Relaxed structures from a DFT study of these cases:
- an O vacancy near the interface of amorphous SiO2 on amorphous InGaZnO4
- an O vacancy with added Cl near the interface of amorphous SiO2 on amorphous InGaZnO4

They can include metastable forms and reference structures, such as a clean host or a free molecule. Learned potentials proposed many of the starting structures, and made any amorphous part.

A periodic cell (ClGa20In20O149Si35Zn20, charge +1), relaxed in r2SCAN:
245
Lattice="11 0 0 0 11 0 0 0 26.3236" pbc="T T T"
Si 9.328 10.105 0.108
O 4.731 10.297 0.108
O 7.634 9.996 0.176
O 6.73 1.917 0.42
O 9.781 0.57 0.468
O 1.558 7.489 0.514
Zn 8.843 2.162 0.617
O 4.646 3.777 0.586
Zn 0.471 5.797 0.564
Ga 6.282 0.179 0.71
O 2.154 2.522 0.72
O 2.065 10.431 0.8
In 5.423 5.823 0.925
O 9.569 6.027 1.004
O 6.677 7.483 1.158
O 10.014 9.054 1.169
Zn 3.012 3.907 1.946
In 8.668 7.581 1.914
Ga 0.917 8.761 1.872
In 1.873 1.03 2.171
O 9.066 3.253 2.188
O 1.083 4.766 2.192
O 6.053 10.839 2.477
Zn 4.597 9.434 2.619
O 4.305 5.456 2.671
O 2.689 8.498 2.812
Ga 10.703 3.656 2.861
O 10.953 7.52 3.087
O 0.716 10.289 3.139
O 6.016 2.909 3.154
O 3.497 10.973 3.292
O 0.496 2.081 3.368
O 3.168 2.575 3.41
Zn 7.866 2.536 3.476
Zn 3.667 7.046 3.709
O 8.182 8.594 3.674
Ga 5.561 4.571 3.77
Zn 7.406 10.334 3.819
O 7.021 5.695 3.9
Zn 0.814 5.954 3.872
In 5.019 1.268 3.956
Ga 2.246 9.881 4.127
O 8.569 0.861 4.212
O 5.128 8.294 4.186
O 10.359 4.589 4.488
In 10.647 0.638 4.641
Zn 6.837 7.481 4.809
In 9.984 8.227 4.8
O 2.42 6.201 4.93
Ga 2.519 2.255 5.114
O 6.169 10.969 5.236
O 1.756 0.592 5.385
O 4.773 4.65 5.439
In 8.403 5.002 5.357
O 7.309 3.2 5.555
O 2.651 9.062 5.689
O 10.552 9.894 5.802
O 4.232 1.962 5.883
O 8.617 7.011 5.869
Zn 5.029 9.417 5.876
O 0.226 7.053 6.127
O 1.836 3.612 6.2
Ga 3.132 4.981 6.236
In 7.926 1.25 6.311
O 10.119 1.887 6.295
Zn 10.852 3.69 6.293
Ga 1.948 7.557 6.48
Ga 5.635 3.523 6.682
O 6.193 8.006 6.809
In 1.96 10.526 7.235
O 9.437 4.814 7.282
O 3.177 6.442 7.39
O 6.127 1.847 7.537
Ga 10.005 6.666 7.494
O 4.238 10.204 7.51
O 8.082 10.527 7.51
Ga 4.471 1.03 7.599
O 6.532 4.943 7.629
Zn 9.969 9.889 7.662
O 3.978 3.942 7.898
Zn 5.305 6.596 7.876
Ga 7.481 8.795 7.87
O 2.73 1.3 8.224
O 1.631 8.633 8.175
Zn 10.377 1.701 8.316
O 9.199 8.149 8.302
O 8.494 2.258 8.391
O 0.301 0.006 8.481
Ga 2.42 3.073 8.521
Ga 7.949 4.076 8.547
O 0.582 3.273 8.752
O 0.383 6.168 8.768
Ga 6.854 1.429 9.272
O 4.405 7.668 9.342
In 2.276 6.989 9.385
O 5.04 0.76 9.634
O 6.808 9.022 9.589
In 4.759 9.678 9.625
Ga 10.785 4.688 9.658
Zn 4.906 4.192 9.85
O 6.632 3.257 9.866
O 8.949 4.857 9.92
Zn 0.964 9.664 9.983
O 3.178 3.108 10.307
O 6.309 5.918 10.533
O 3.473 5.674 10.602
O 7.688 0.632 10.711
O 2.887 10.126 10.709
In 8.361 9.581 10.844
In 3.19 1.147 10.947
O 10.329 10.244 10.884
Ga 4.875 6.898 11.021
O 1.431 8.006 11.122
O 0.504 4.956 11.345
Ga 7.968 5.739 11.288
O 9.792 2.435 11.418
In 7.751 2.588 11.614
Zn 2.371 4.352 11.569
O 8.987 7.217 11.693
Ga 10.603 0.83 11.812
O 1.305 1.507 11.937
O 4.777 8.489 12.008
In 0.136 6.901 12.34
O 5.895 2.465 12.496
Zn 10.395 3.859 12.622
O 7.941 4.453 12.639
In 2.721 8.919 12.727
O 7.608 9.43 12.785
O 3.664 1.162 13.033
Cl 4.836 5.595 13.227
O 9.929 0.058 13.434
O 2.339 4.137 13.518
O 2.145 6.839 13.476
Ga 5.8 9.127 13.508
O 5.956 0.04 13.632
Si 5.17 1.471 13.575
Zn 8.548 7.88 13.554
Zn 7.925 0.16 13.734
O 10.328 5.511 13.72
O 10.428 8.389 13.696
O 1.385 10.172 13.756
In 1.877 1.927 13.955
O 10.861 2.662 14.122
Si 2.872 5.55 14.111
O 8.214 2.061 14.206
Si 10.849 9.881 14.156
In 6.7 3.698 14.348
O 6.732 7.722 14.441
O 4.118 9.154 14.496
O 5.242 2.331 14.918
Si 9.56 2.501 15.056
Si 9.838 5.443 15.249
O 9.113 4.005 15.546
O 8.733 6.623 15.504
O 6.465 5.239 15.6
O 3.237 5.622 15.659
Si 7.078 6.693 15.676
O 10.392 10.008 15.721
O 2.145 1.977 15.928
Si 4.096 9.642 16.07
O 0.127 5.584 16.19
O 9.842 1.524 16.297
O 5.431 10.531 16.281
O 2.782 10.479 16.467
O 7.94 10.782 16.494
Si 9.549 10.976 16.7
Si 2.492 0.962 17.106
O 4.402 3.712 17.096
O 6.66 7.36 17.078
O 4.233 8.401 17.085
Si 3.555 5.063 17.159
Si 6.535 0.159 17.262
O 6.333 1.76 17.428
Si 0.582 5.461 17.728
O 2.086 4.867 17.827
Si 5.267 7.467 17.905
O 3.802 1.366 17.992
Si 4.967 2.483 17.965
O 4.458 6.079 18.038
O 1.278 0.902 18.169
O 9.961 10.704 18.226
O 0.551 6.972 18.313
O 10.539 4.522 18.532
O 6.476 10.508 18.742
Si 10.965 0.682 19.058
O 10.103 2.03 19.304
O 5.738 8.06 19.343
O 5.336 3.044 19.445
O 2.591 8.086 19.619
Si 10.333 3.538 19.8
Si 1.137 7.379 19.752
Si 5.865 9.587 19.917
O 4.335 9.942 20.335
O 0.373 0.039 20.47
O 3.13 4.042 20.451
O 0.157 8.412 20.514
O 1.307 6.03 20.614
O 0.662 3.505 20.707
Si 4.704 3.831 20.692
O 9.092 4.062 20.719
O 5.316 5.324 20.888
Si 3.337 8.796 20.881
Si 1.772 4.576 21.116
O 6.718 9.756 21.27
Si 0.633 9.724 21.354
O 4.069 7.623 21.742
O 2.194 9.532 21.755
O 4.931 2.986 22.049
Si 5.044 6.381 22.083
Si 8.808 3.947 22.306
O 6.499 6.958 22.443
O 7.513 3.036 22.576
O 1.929 4.705 22.712
O 10.826 9.851 22.724
Si 6.742 10.355 22.793
O 6.058 0.818 22.881
O 8.92 8.042 22.859
Si 6.083 2.415 23.019
O 10.148 3.397 23.019
O 8.556 5.404 23.038
O 8.321 10.604 23.11
Si 7.877 6.881 23.236
O 4.397 5.544 23.343
Si 9.439 9.488 23.418
Si 2.943 5.048 23.905
O 6.072 9.365 23.86
O 5.742 2.863 24.542
Si 10.574 3.426 24.585
O 2.388 6.334 24.738
O 0.744 2.338 24.817
O 2.986 3.685 24.796
O 7.606 6.93 24.847
O 9.71 9.45 25.002
O 2.997 0.916 25.136
O 2.84 9.082 25.075
O 10.917 4.92 25.172
O 9.142 3.167 25.346
Si 2.251 2.364 25.425
In 8.72 5.265 25.644
In 6.214 8.452 25.649
Si 2.766 7.573 25.711
Si 3.141 10.469 25.901
Si 5.943 3.225 26.102
O 4.322 7.298 26.202
O 6.877 4.563 26.303

A periodic cell (ClGa20In20O149Si35Zn20, charge +1), relaxed in r2SCAN:
245
Lattice="11 0 0 0 11 0 0 0 26.3236" pbc="T T T"
Si 9.317 10.096 0.117
O 4.755 10.286 0.101
O 7.624 9.984 0.187
O 6.761 1.913 0.389
O 9.774 0.559 0.472
O 1.563 7.498 0.496
O 4.694 3.745 0.628
Zn 0.471 5.812 0.596
Ga 6.295 0.187 0.715
Zn 8.854 2.157 0.652
O 2.197 2.52 0.771
O 2.082 10.437 0.801
In 5.429 5.805 0.881
O 9.556 6.025 1.01
O 6.662 7.474 1.141
O 10.014 9.045 1.168
In 8.645 7.581 1.903
Ga 0.931 8.759 1.863
Zn 3.035 3.913 1.979
In 1.899 1.022 2.193
O 9.074 3.256 2.213
O 1.098 4.766 2.199
O 6.074 10.846 2.48
Zn 4.631 9.427 2.613
O 4.333 5.453 2.652
O 2.721 8.492 2.787
Ga 10.722 3.651 2.864
O 10.988 7.515 3.075
O 0.741 10.279 3.137
O 6.043 2.893 3.153
O 3.523 10.969 3.284
O 0.507 2.072 3.365
O 3.192 2.578 3.437
Zn 7.891 2.524 3.507
Ga 5.592 4.564 3.745
Zn 3.701 7.041 3.686
O 8.2 8.591 3.669
Zn 7.419 10.327 3.828
O 7.05 5.69 3.888
Zn 0.834 5.951 3.879
In 5.04 1.262 3.963
Ga 2.279 9.861 4.106
O 8.598 0.839 4.223
O 5.158 8.286 4.174
O 10.39 4.583 4.49
In 10.677 0.629 4.646
Zn 6.859 7.471 4.81
In 10.009 8.225 4.781
O 2.458 6.194 4.908
Ga 2.556 2.258 5.137
O 6.181 10.955 5.241
In 8.43 4.999 5.346
O 1.787 0.598 5.383
O 4.803 4.628 5.414
O 7.349 3.184 5.543
O 2.707 9.058 5.664
O 10.618 9.874 5.792
O 4.264 1.951 5.899
O 8.65 7.01 5.857
Zn 5.04 9.396 5.878
O 0.262 7.037 6.096
O 1.882 3.617 6.231
Ga 3.18 4.996 6.222
In 7.963 1.242 6.315
O 10.159 1.879 6.3
Zn 10.889 3.682 6.282
Ga 1.982 7.557 6.447
Ga 5.66 3.509 6.663
O 6.226 7.991 6.8
In 2.001 10.528 7.216
O 9.481 4.807 7.253
O 3.216 6.455 7.363
O 6.159 1.841 7.53
Ga 10.052 6.655 7.474
O 4.258 10.189 7.517
O 8.146 10.506 7.475
Ga 4.507 1.011 7.612
O 6.587 4.93 7.584
Zn 10.025 9.868 7.648
Ga 7.53 8.785 7.833
O 4.031 3.943 7.891
Zn 5.418 6.585 7.95
O 1.654 8.633 8.123
O 2.763 1.306 8.237
Zn 10.404 1.705 8.328
O 9.242 8.132 8.288
O 8.514 2.246 8.378
O 0.338 0.011 8.471
Ga 2.45 3.091 8.491
Ga 7.99 4.067 8.507
O 0.613 3.276 8.743
O 0.434 6.174 8.757
Ga 6.863 1.446 9.268
In 2.353 7.002 9.329
O 4.466 7.636 9.364
O 6.843 9.032 9.544
O 5.068 0.749 9.619
Ga 10.833 4.694 9.637
In 4.791 9.648 9.645
Zn 4.914 4.168 9.831
O 6.666 3.273 9.865
O 8.998 4.867 9.851
Zn 0.995 9.671 9.92
O 3.171 3.132 10.299
O 6.395 5.968 10.418
O 3.497 5.66 10.546
O 7.683 0.633 10.707
O 2.911 10.128 10.673
In 8.354 9.611 10.807
O 10.334 10.182 10.843
In 3.174 1.153 10.861
O 1.469 8.04 11.021
Ga 4.923 6.816 11.092
Ga 8.01 5.711 11.213
O 9.822 2.38 11.259
O 0.454 4.99 11.373
In 7.804 2.574 11.599
Zn 2.462 4.427 11.613
Ga 10.603 0.787 11.737
O 9.026 7.164 11.707
O 1.3 1.444 11.871
O 4.781 8.495 11.961
In 0.115 6.994 12.182
O 5.933 2.494 12.459
Zn 10.37 3.814 12.508
O 8.227 4.452 12.595
In 2.716 8.923 12.675
O 7.597 9.423 12.743
O 3.664 1.197 12.948
Cl 4.933 5.536 13.099
O 2.03 6.853 13.338
O 9.89 0.05 13.362
Si 5.16 1.484 13.515
O 2.179 4.107 13.479
Zn 8.526 7.896 13.518
Ga 5.78 9.135 13.455
O 5.953 0.056 13.553
O 10.42 8.382 13.642
Zn 7.904 0.183 13.7
O 1.354 10.174 13.715
In 1.854 1.905 13.874
O 10.803 2.636 13.985
O 0.066 5.514 14.144
Si 10.815 9.883 14.102
O 8.172 2.116 14.159
In 6.572 3.769 14.207
Si 1.851 5.516 14.237
O 6.691 7.739 14.412
O 4.084 9.224 14.421
O 5.198 2.338 14.856
Si 9.541 2.52 14.979
O 8.745 6.596 15.241
Si 9.942 5.483 15.367
O 9.24 4.04 15.501
O 6.547 5.191 15.597
O 2.669 5.59 15.629
Si 7.074 6.676 15.592
O 10.306 10.007 15.653
O 2.005 1.985 15.865
Si 4.062 9.719 15.991
O 9.834 1.54 16.218
O 5.377 10.634 16.196
O 2.733 10.522 16.409
O 7.881 10.868 16.448
Si 9.498 0.005 16.64
O 10.899 5.822 16.564
O 4.208 3.78 16.951
O 6.659 7.324 17.012
O 4.245 8.482 16.991
Si 2.412 0.997 17.05
Si 3.317 5.111 17.068
Si 6.465 0.249 17.203
O 6.242 1.848 17.364
Si 4.859 2.594 17.842
O 4.324 6.146 17.814
Si 5.229 7.485 17.788
O 3.72 1.448 17.913
O 1.976 4.906 17.978
Si 0.472 5.507 18.013
O 1.222 0.905 18.141
O 9.911 10.701 18.16
O 0.446 6.985 18.648
O 10.453 4.483 18.71
O 6.404 10.559 18.671
Si 10.926 0.625 19.038
O 5.681 8.08 19.237
O 5.259 3.202 19.298
O 10.058 1.952 19.371
O 2.569 8.073 19.79
Si 5.83 9.6 19.839
Si 10.272 3.441 19.924
Si 1.153 7.33 20.034
O 4.318 9.974 20.31
O 0.357 10.911 20.406
O 3.074 3.856 20.526
Si 4.673 3.863 20.635
O 0.608 3.415 20.814
O 9.025 3.954 20.831
O 5.121 5.417 20.814
O 1.391 5.937 20.793
O 0.202 8.314 20.874
Si 3.353 8.867 20.974
Si 1.76 4.437 21.226
O 6.7 9.735 21.194
Si 0.66 9.752 21.473
O 2.238 9.657 21.846
O 4.128 7.738 21.855
O 5.09 3.034 21.953
Si 5.021 6.41 22.088
Si 8.821 3.906 22.429
O 6.536 6.861 22.395
Si 6.715 10.326 22.728
O 6.017 0.786 22.82
O 7.573 2.97 22.782
O 1.937 4.535 22.818
O 8.931 8.05 22.847
O 10.818 9.988 22.807
Si 6.089 2.377 23.024
O 10.195 3.397 23.093
O 8.589 5.394 23.113
O 8.287 10.596 23.063
Si 7.89 6.883 23.237
O 4.388 5.539 23.333
Si 9.418 9.51 23.418
O 6.07 9.32 23.799
Si 2.954 5.042 23.946
O 5.642 2.778 24.536
Si 10.633 3.444 24.653
O 2.379 6.372 24.687
O 7.604 6.963 24.841
O 0.801 2.355 24.872
O 3.034 3.736 24.914
O 9.658 9.439 25.003
O 2.85 9.101 25.068
O 3.043 0.939 25.164
O 10.963 4.949 25.203
O 9.206 3.189 25.417
Si 2.304 2.384 25.48
In 8.732 5.281 25.631
In 6.202 8.467 25.63
Si 2.766 7.586 25.689
Si 3.16 10.477 25.907
Si 5.941 3.201 26.069
O 6.857 4.562 26.175
O 4.32 7.287 26.169

A periodic cell (ClGa20In20O149Si35Zn20, charge +2, net moment 1 μB), relaxed in HSE06:
245
Lattice="11 0 0 0 11 0 0 0 26.3236" pbc="T T T"
Si 9.322 10.107 0.082
O 4.718 10.321 0.078
O 7.63 9.999 0.172
O 9.78 0.567 0.437
O 6.72 1.923 0.428
Zn 8.849 2.16 0.548
O 1.565 7.5 0.515
O 4.646 3.788 0.582
Zn 0.451 5.823 0.553
Ga 6.264 0.18 0.688
O 2.138 2.509 0.71
O 2.074 10.433 0.8
In 5.408 5.831 0.911
O 9.55 6.048 1.008
O 6.679 7.474 1.115
O 10.009 9.063 1.147
Zn 3.007 3.899 1.921
In 8.649 7.617 1.869
Ga 0.916 8.777 1.86
O 9.099 3.225 2.148
In 1.857 1.026 2.158
O 1.068 4.766 2.183
O 6.017 10.851 2.459
Zn 4.557 9.457 2.625
O 4.307 5.47 2.663
O 2.676 8.515 2.822
Ga 10.71 3.647 2.852
O 10.961 7.54 3.083
O 0.702 10.311 3.118
O 6.01 2.91 3.197
O 3.462 10.988 3.32
O 0.512 2.087 3.399
Zn 7.855 2.512 3.376
O 3.158 2.581 3.393
O 8.169 8.605 3.639
Zn 3.649 7.054 3.709
Ga 5.533 4.576 3.774
Zn 0.806 5.957 3.84
Zn 7.386 10.351 3.785
In 4.986 1.279 3.945
O 6.995 5.683 3.901
Ga 2.206 9.888 4.13
O 8.543 0.883 4.196
O 5.112 8.308 4.191
O 10.34 4.577 4.479
In 10.61 0.648 4.633
Zn 6.829 7.485 4.77
In 9.959 8.215 4.769
O 2.396 6.209 4.937
Ga 2.461 2.251 5.071
O 6.158 0.005 5.221
In 8.403 5.001 5.307
O 1.7 0.597 5.398
O 4.742 4.657 5.444
O 7.279 3.242 5.627
O 2.586 9.072 5.697
O 10.496 9.893 5.748
O 8.598 7 5.823
O 4.172 1.957 5.851
Zn 5.04 9.44 5.863
O 0.194 7.071 6.132
O 1.797 3.605 6.181
Ga 3.094 4.974 6.233
In 7.862 1.264 6.285
O 10.044 1.885 6.299
Zn 10.809 3.679 6.288
Ga 1.919 7.553 6.473
Ga 5.62 3.554 6.68
O 6.185 8.037 6.818
In 1.911 10.523 7.228
O 9.374 4.839 7.282
O 3.144 6.442 7.393
Ga 4.407 1.052 7.533
O 6.055 1.869 7.542
Ga 9.972 6.676 7.478
O 4.212 10.225 7.484
O 8.06 10.559 7.492
Zn 9.934 9.888 7.601
O 6.431 4.946 7.722
O 3.897 3.923 7.872
Zn 5.264 6.645 7.854
Ga 7.458 8.836 7.874
O 2.688 1.281 8.227
O 1.618 8.638 8.191
Zn 10.3 1.687 8.304
O 9.161 8.156 8.268
O 8.416 2.286 8.44
Ga 2.345 3.054 8.481
Ga 7.921 4.111 8.522
O 0.25 10.993 8.467
O 0.516 3.272 8.722
O 0.352 6.176 8.77
Ga 6.75 1.483 9.279
In 2.26 6.992 9.38
O 4.384 7.694 9.353
O 6.779 9.118 9.583
In 4.703 9.703 9.568
O 4.982 0.767 9.652
Ga 10.768 4.695 9.653
Zn 4.814 4.203 9.75
O 6.536 3.284 9.919
O 8.929 4.799 9.946
Zn 0.908 9.636 9.973
O 3.091 3.096 10.276
O 3.508 5.671 10.569
O 6.375 6.032 10.557
O 2.86 10.116 10.705
O 7.589 0.731 10.755
In 8.287 9.719 10.839
In 3.121 1.135 10.878
O 10.273 10.271 10.887
Ga 4.891 6.918 11.014
O 1.426 7.988 11.133
O 0.508 4.952 11.337
Ga 8.007 5.791 11.277
O 9.819 2.41 11.49
In 7.805 2.685 11.522
Zn 2.386 4.377 11.553
O 9.056 7.202 11.729
Ga 10.611 0.803 11.867
O 1.314 1.462 11.987
O 4.76 8.473 12.051
In 0.15 6.888 12.361
O 7.997 4.47 12.617
O 5.991 2.54 12.667
Zn 10.472 3.842 12.651
In 2.721 8.889 12.725
O 7.589 9.455 12.781
O 3.708 1.195 12.968
Cl 4.866 5.573 13.216
O 9.956 0.028 13.483
Si 5.186 1.414 13.525
O 2.377 4.122 13.504
O 2.183 6.812 13.47
Zn 8.574 7.916 13.53
Ga 5.802 9.088 13.529
O 5.977 0.043 13.702
O 10.38 5.488 13.747
O 10.453 8.37 13.737
Zn 7.966 0.15 13.798
O 1.411 10.128 13.784
In 1.908 1.937 13.953
Si 2.92 5.531 14.104
O 10.908 2.649 14.176
Si 10.882 9.852 14.204
O 8.255 2.053 14.278
In 6.961 3.793 14.357
O 6.795 7.734 14.468
O 4.145 9.158 14.518
O 5.288 2.475 14.783
Si 9.614 2.481 15.107
Si 9.896 5.443 15.274
O 9.144 4.001 15.55
O 8.782 6.603 15.529
O 6.501 5.256 15.598
O 3.281 5.588 15.651
Si 7.138 6.703 15.701
O 10.411 9.991 15.76
O 2.322 1.896 15.884
Si 4.125 9.607 16.099
O 0.178 5.557 16.211
O 9.883 1.506 16.341
O 5.441 10.532 16.298
O 2.809 10.413 16.54
O 7.958 10.793 16.517
Si 9.571 10.959 16.741
Si 2.53 0.915 17.124
O 4.414 3.668 17.084
O 6.727 7.345 17.107
O 4.3 8.354 17.08
Si 3.598 5.046 17.155
Si 6.547 0.151 17.284
O 6.304 1.755 17.393
O 2.135 4.875 17.833
Si 0.624 5.45 17.753
Si 5.325 7.437 17.922
O 3.805 1.344 18.044
Si 4.961 2.468 18.008
O 4.531 6.04 18.023
O 1.262 0.914 18.112
O 0.567 6.96 18.324
O 9.975 10.685 18.262
O 10.586 4.493 18.531
O 6.484 10.516 18.76
Si 10.995 0.672 19.065
O 10.132 2.012 19.316
O 5.778 8.056 19.348
O 5.345 3.044 19.463
O 2.6 8.075 19.626
Si 10.356 3.522 19.806
Si 1.147 7.372 19.765
Si 5.878 9.581 19.93
O 4.344 9.919 20.33
O 0.454 0.029 20.453
O 3.138 4.032 20.472
O 0.173 8.409 20.521
O 1.315 6.016 20.61
O 0.675 3.496 20.721
Si 4.709 3.826 20.717
O 9.098 4.044 20.692
O 5.324 5.314 20.904
Si 3.348 8.78 20.886
Si 1.779 4.571 21.13
O 6.725 9.771 21.275
Si 0.661 9.718 21.358
O 4.077 7.609 21.74
O 2.213 9.512 21.769
O 4.938 2.973 22.061
Si 5.05 6.374 22.094
Si 8.809 3.954 22.279
O 6.494 6.965 22.45
O 7.517 3.045 22.56
O 1.93 4.715 22.72
O 10.833 9.865 22.71
O 8.922 8.054 22.834
Si 6.759 10.367 22.796
O 6.076 0.826 22.9
Si 6.1 2.42 23.026
O 10.148 3.416 22.997
O 8.563 5.419 22.975
O 8.338 10.615 23.095
Si 7.892 6.883 23.209
O 4.394 5.543 23.349
Si 9.446 9.493 23.397
Si 2.942 5.05 23.913
O 6.097 9.376 23.861
O 5.766 2.878 24.545
Si 10.561 3.461 24.562
O 0.722 2.37 24.815
O 2.977 3.684 24.799
O 2.392 6.33 24.752
O 7.63 6.921 24.82
O 9.7 9.445 24.982
O 2.958 0.916 25.117
O 2.828 9.086 25.07
O 10.887 4.948 25.162
O 9.124 3.203 25.31
Si 2.228 2.366 25.413
In 6.229 8.441 25.621
In 8.709 5.28 25.654
Si 2.767 7.582 25.708
Si 3.13 10.476 25.885
Si 5.945 3.236 26.104
O 4.323 7.311 26.193
O 6.872 4.573 26.321

A periodic cell (ClGa20In20O149Si35Zn20, charge +1), relaxed in HSE06:
245
Lattice="11 0 0 0 11 0 0 0 26.3236" pbc="T T T"
O 4.729 10.323 0.048
Si 9.311 10.098 0.087
O 7.62 9.99 0.173
O 9.763 0.564 0.412
O 6.713 1.92 0.421
O 1.556 7.504 0.516
Zn 8.838 2.16 0.575
O 4.64 3.786 0.574
Zn 0.446 5.82 0.561
Ga 6.262 0.178 0.689
O 2.149 2.511 0.707
O 2.091 10.446 0.797
In 5.4 5.825 0.912
O 9.544 6.051 1.002
O 6.674 7.465 1.113
O 9.999 9.065 1.16
Zn 3 3.895 1.936
In 8.643 7.611 1.88
Ga 0.914 8.761 1.881
In 1.873 1.026 2.164
O 9.069 3.233 2.164
O 1.061 4.761 2.182
O 6.024 10.834 2.455
Zn 4.573 9.441 2.647
O 4.305 5.458 2.664
Ga 10.695 3.642 2.849
O 2.681 8.505 2.823
O 10.958 7.526 3.087
O 0.714 10.296 3.116
O 5.995 2.9 3.178
O 0.478 2.063 3.347
O 3.478 10.976 3.316
Zn 7.85 2.531 3.438
O 3.143 2.562 3.396
O 8.171 8.598 3.644
Zn 3.649 7.043 3.718
Ga 5.537 4.565 3.776
Zn 7.394 10.346 3.794
O 6.998 5.674 3.905
Zn 0.804 5.943 3.863
In 4.998 1.265 3.954
Ga 2.218 9.886 4.134
O 8.551 0.873 4.205
O 5.116 8.288 4.196
O 10.338 4.575 4.472
In 10.624 0.641 4.626
Zn 6.833 7.474 4.787
In 9.963 8.209 4.779
O 2.402 6.201 4.941
Ga 2.495 2.243 5.101
O 6.158 10.981 5.214
In 8.401 4.999 5.331
O 1.72 0.587 5.383
O 4.745 4.639 5.443
O 7.296 3.218 5.575
O 2.604 9.065 5.695
O 10.514 9.887 5.745
O 8.601 7 5.824
O 4.202 1.949 5.861
Zn 5.046 9.427 5.875
O 0.206 7.063 6.13
O 1.807 3.614 6.151
Ga 3.104 4.967 6.246
In 7.906 1.263 6.299
O 10.091 1.88 6.286
Zn 10.831 3.681 6.283
Ga 1.931 7.551 6.483
Ga 5.627 3.536 6.68
O 6.192 8.019 6.818
In 1.935 10.52 7.232
O 9.409 4.828 7.269
O 3.158 6.438 7.394
O 6.088 1.855 7.522
Ga 9.998 6.661 7.491
O 4.222 10.212 7.495
O 8.075 10.531 7.468
Ga 4.434 1.039 7.571
Zn 9.953 9.879 7.606
O 6.482 4.941 7.664
O 3.923 3.923 7.893
Zn 5.278 6.622 7.863
Ga 7.473 8.815 7.873
O 2.697 1.292 8.187
O 1.632 8.63 8.185
Zn 10.345 1.691 8.306
O 9.182 8.145 8.264
O 8.455 2.271 8.376
Ga 2.393 3.044 8.55
Ga 7.931 4.086 8.536
O 0.27 10.986 8.461
O 0.559 3.27 8.746
O 0.375 6.163 8.77
Ga 6.796 1.462 9.256
In 2.267 6.992 9.39
O 4.395 7.681 9.355
O 5.002 0.767 9.623
O 6.797 9.075 9.583
In 4.728 9.692 9.591
Ga 10.778 4.688 9.663
Zn 4.871 4.193 9.827
O 6.603 3.27 9.871
O 8.942 4.832 9.918
Zn 0.942 9.658 9.997
O 3.148 3.08 10.32
O 3.483 5.668 10.585
O 6.327 5.947 10.563
O 7.652 0.674 10.674
O 2.887 10.127 10.714
In 8.322 9.675 10.843
O 10.305 10.267 10.894
In 3.194 1.134 10.997
Ga 4.879 6.903 11.023
O 1.428 7.988 11.135
Ga 7.98 5.727 11.296
O 0.494 4.942 11.351
O 9.79 2.399 11.461
In 7.756 2.597 11.584
Zn 2.369 4.363 11.571
O 9.019 7.17 11.716
Ga 10.619 0.816 11.875
O 1.323 1.477 11.997
O 4.761 8.468 12.041
In 0.133 6.884 12.357
O 5.946 2.451 12.533
Zn 10.37 3.849 12.644
O 7.971 4.426 12.634
In 2.724 8.88 12.745
O 7.604 9.439 12.773
O 3.691 1.197 13.058
Cl 4.843 5.581 13.227
O 9.942 0.022 13.474
O 2.364 4.137 13.523
O 2.164 6.822 13.48
Zn 8.551 7.884 13.528
Ga 5.805 9.117 13.518
Si 5.201 1.469 13.603
O 5.969 0.032 13.659
O 10.355 5.493 13.747
O 10.428 8.363 13.72
Zn 7.936 0.149 13.806
O 1.394 10.106 13.772
In 1.91 1.974 13.986
O 10.88 2.65 14.141
Si 2.901 5.545 14.118
Si 10.864 9.844 14.187
O 8.246 2.052 14.26
In 6.747 3.673 14.359
O 6.767 7.725 14.451
O 4.141 9.15 14.517
O 5.283 2.328 14.939
Si 9.595 2.491 15.093
Si 9.866 5.436 15.273
O 8.758 6.606 15.525
O 9.16 3.994 15.585
O 6.498 5.233 15.565
O 3.259 5.609 15.665
Si 7.11 6.682 15.674
O 10.407 9.979 15.75
O 2.154 1.944 15.952
Si 4.125 9.633 16.087
O 0.154 5.596 16.207
O 9.888 1.502 16.319
O 5.455 10.526 16.303
O 2.812 10.461 16.492
O 7.962 10.794 16.509
Si 9.573 10.961 16.722
Si 2.51 0.937 17.129
O 4.405 3.704 17.115
O 6.687 7.331 17.08
O 4.271 8.39 17.092
Si 3.573 5.063 17.168
Si 6.555 0.16 17.281
O 6.341 1.756 17.458
Si 0.599 5.469 17.743
O 2.105 4.888 17.839
Si 5.3 7.454 17.907
O 3.812 1.359 18.01
Si 4.971 2.477 17.983
O 4.484 6.073 18.039
O 1.302 0.858 18.196
O 9.975 10.689 18.247
O 0.549 6.975 18.332
O 10.56 4.519 18.534
O 6.505 10.501 18.753
Si 10.982 0.665 19.075
O 10.135 2.023 19.294
O 5.771 8.054 19.34
O 5.331 3.041 19.46
O 2.59 8.096 19.62
Si 10.342 3.53 19.794
Si 1.144 7.381 19.764
Si 5.885 9.578 19.917
O 4.353 9.929 20.325
O 0.366 0.034 20.496
O 3.122 4.016 20.483
O 0.17 8.407 20.536
O 1.33 6.028 20.612
O 0.654 3.514 20.72
Si 4.698 3.818 20.708
O 9.084 4.034 20.693
O 5.298 5.313 20.897
Si 3.345 8.799 20.875
Si 1.768 4.575 21.129
O 6.728 9.761 21.27
Si 0.647 9.719 21.371
O 4.065 7.623 21.733
O 2.212 9.545 21.751
O 4.938 2.971 22.057
Si 5.031 6.379 22.081
Si 8.803 3.945 22.28
O 6.482 6.955 22.439
O 7.516 3.031 22.566
O 1.91 4.722 22.722
O 10.847 9.825 22.747
O 8.911 8.039 22.833
Si 6.765 10.357 22.788
O 6.079 0.815 22.899
Si 6.095 2.411 23.023
O 10.14 3.411 23.006
O 8.549 5.409 22.975
O 8.345 10.602 23.088
Si 7.874 6.873 23.205
O 4.375 5.553 23.34
Si 9.442 9.472 23.405
Si 2.928 5.056 23.909
O 6.107 9.362 23.853
O 5.757 2.871 24.541
Si 10.556 3.458 24.57
O 0.721 2.372 24.818
O 2.971 3.691 24.792
O 2.381 6.336 24.753
O 7.611 6.911 24.816
O 9.678 9.414 24.993
O 2.96 0.922 25.105
O 2.825 9.089 25.068
O 10.883 4.948 25.162
O 9.125 3.199 25.327
Si 2.231 2.369 25.413
In 6.221 8.442 25.624
In 8.701 5.278 25.654
Si 2.759 7.587 25.711
Si 3.135 10.483 25.878
Si 5.939 3.231 26.1
O 4.314 7.31 26.195
O 6.865 4.569 26.312
